Relaxed point defects in HfGe (Pnma)

Each is one defect in a periodic cell, named by the atoms that it adds and removes. Nearby atoms may have rearranged, and its site needn't be the most stable one. Unless it was free, the lattice is the bulk crystal's, which may come from another functional.

One interstitial F atom (FGe32Hf32), relaxed in r2SCAN with the lattice free:
65
Lattice="-0.015 0 -10.703 -6.9811 -7.8351 5.3416 -6.9811 7.8351 5.3416" pbc="T T T"
Hf -2.277 0.986 -8.764
Ge -3.159 -2.949 -6.21
Ge -3.17 0.966 -6.21
Hf -1.249 -1.003 -6.063
Hf -5.744 -2.958 -4.669
Hf -5.745 0.974 -4.642
Hf -5.745 4.897 -4.642
Ge -3.839 -0.997 -4.521
Ge -3.827 2.935 -4.527
Ge -7.34 -4.9 -3.537
Ge -7.314 -0.996 -3.541
Ge -7.303 2.935 -3.517
Ge -7.314 6.867 -3.541
Hf -9.258 -2.951 -3.423
Hf -9.196 0.952 -3.39
Hf -2.263 0.957 -3.409
Hf -9.196 4.919 -3.39
Hf -4.703 -4.9 -2.073
Hf -4.722 -0.98 -1.958
Hf -4.73 2.935 -1.967
Ge -6.695 -6.933 -1.928
Ge -6.695 -2.867 -1.928
Ge -6.632 0.978 -1.845
Ge -6.632 4.893 -1.845
Ge -10.151 -2.931 -0.868
Ge -10.14 0.984 -0.869
Ge -3.155 0.976 -0.85
Hf -8.282 -4.9 -0.754
Ge -3.181 -2.969 -0.833
Hf -8.23 -0.962 -0.721
Hf -1.257 -0.998 -0.717
Hf -8.207 2.935 -0.737
F -6.037 -4.9 -0.295
Hf -5.75 -2.865 0.728
Hf -12.725 0.993 0.673
Hf -5.744 0.972 0.707
Hf -5.744 4.899 0.707
Ge -10.82 -0.968 0.821
Ge -3.814 -0.98 0.84
Ge -10.796 2.935 0.758
Ge -3.846 2.935 0.832
Ge -7.336 -0.958 1.836
Ge -7.318 2.935 1.824
Ge -7.336 6.828 1.836
Hf -9.244 -2.921 1.933
Hf -9.247 0.996 1.949
Hf -9.247 4.875 1.949
Ge -7.363 -4.9 1.961
Hf -4.762 -4.9 3.364
Hf -11.703 -0.985 3.384
Hf -4.732 -0.99 3.379
Hf -4.743 2.935 3.386
Ge -6.659 -6.876 3.517
Ge -6.659 -2.924 3.517
Ge -6.643 0.973 3.505
Ge -6.643 4.897 3.505
Ge -10.136 -2.94 4.491
Ge -10.162 1.004 4.508
Hf -8.236 -4.9 4.633
Hf -8.238 -0.966 4.625
Hf -8.197 2.935 4.626
Hf -12.731 0.9 6.069
Ge -10.795 -0.984 6.181
Ge -10.674 2.935 6.259
Hf -11.713 -0.974 8.721
